Relaxed crystal structures

Al3As2P (Cmc21), relaxed in r2SCAN:
{"group": "Cmc2_1", "cell": {"a": 11.874, "b": 6.857, "c": 6.507}, "sites": [["Al", "4a", 0, 0.341, 0.006], ["Al", "8b", 0.3373, 0.3291, -0.0054], ["P", "4a", 0, 0.3363, 0.3733], ["As", "8b", 0.3346, 0.3324, 0.3728]]}

Ga3Al2P5 (Cmc21), relaxed in r2SCAN:
{"group": "Cmc2_1", "cell": {"a": 19.261, "b": 6.672, "c": 6.345}, "sites": [["Ga", "4a", 0, 0.3331, 0.0005], ["Al", "8b", 0.1999, 0.3336, -0.0011], ["Ga", "8b", 0.4005, 0.3337, 0.0004], ["P", "4a", 0, 0.3339, 0.3742], ["P", "8b", 0.1996, 0.3325, 0.3734], ["P", "8b", 0.4002, 0.3336, 0.3741]]}

Al5As4P (Cmc21), relaxed in r2SCAN:
{"group": "Cmc2_1", "cell": {"a": 19.885, "b": 6.887, "c": 6.54}, "sites": [["Al", "4a", 0, 0.3416, 0.008], ["Al", "8b", 0.1999, 0.332, -0.0026], ["Al", "8b", 0.4032, 0.3302, -0.0031], ["P", "4a", 0, 0.3364, 0.3748], ["As", "8b", 0.1988, 0.3327, 0.373], ["As", "8b", 0.4017, 0.3326, 0.374]]}

Al4As3P (P3m1), relaxed in r2SCAN:
{"group": "P3m1", "cell": {"a": 3.971, "c": 13.054}, "sites": [["Al", "1b", "1/3", "2/3", 0], ["P", "1b", "1/3", "2/3", 0.1826], ["Al", "1c", "2/3", "1/3", 0.2397], ["As", "1c", "2/3", "1/3", 0.4286], ["Al", "1b", "1/3", "2/3", 0.4932], ["As", "1b", "1/3", "2/3", 0.6819], ["Al", "1c", "2/3", "1/3", 0.7464], ["As", "1c", "2/3", "1/3", 0.935]]}
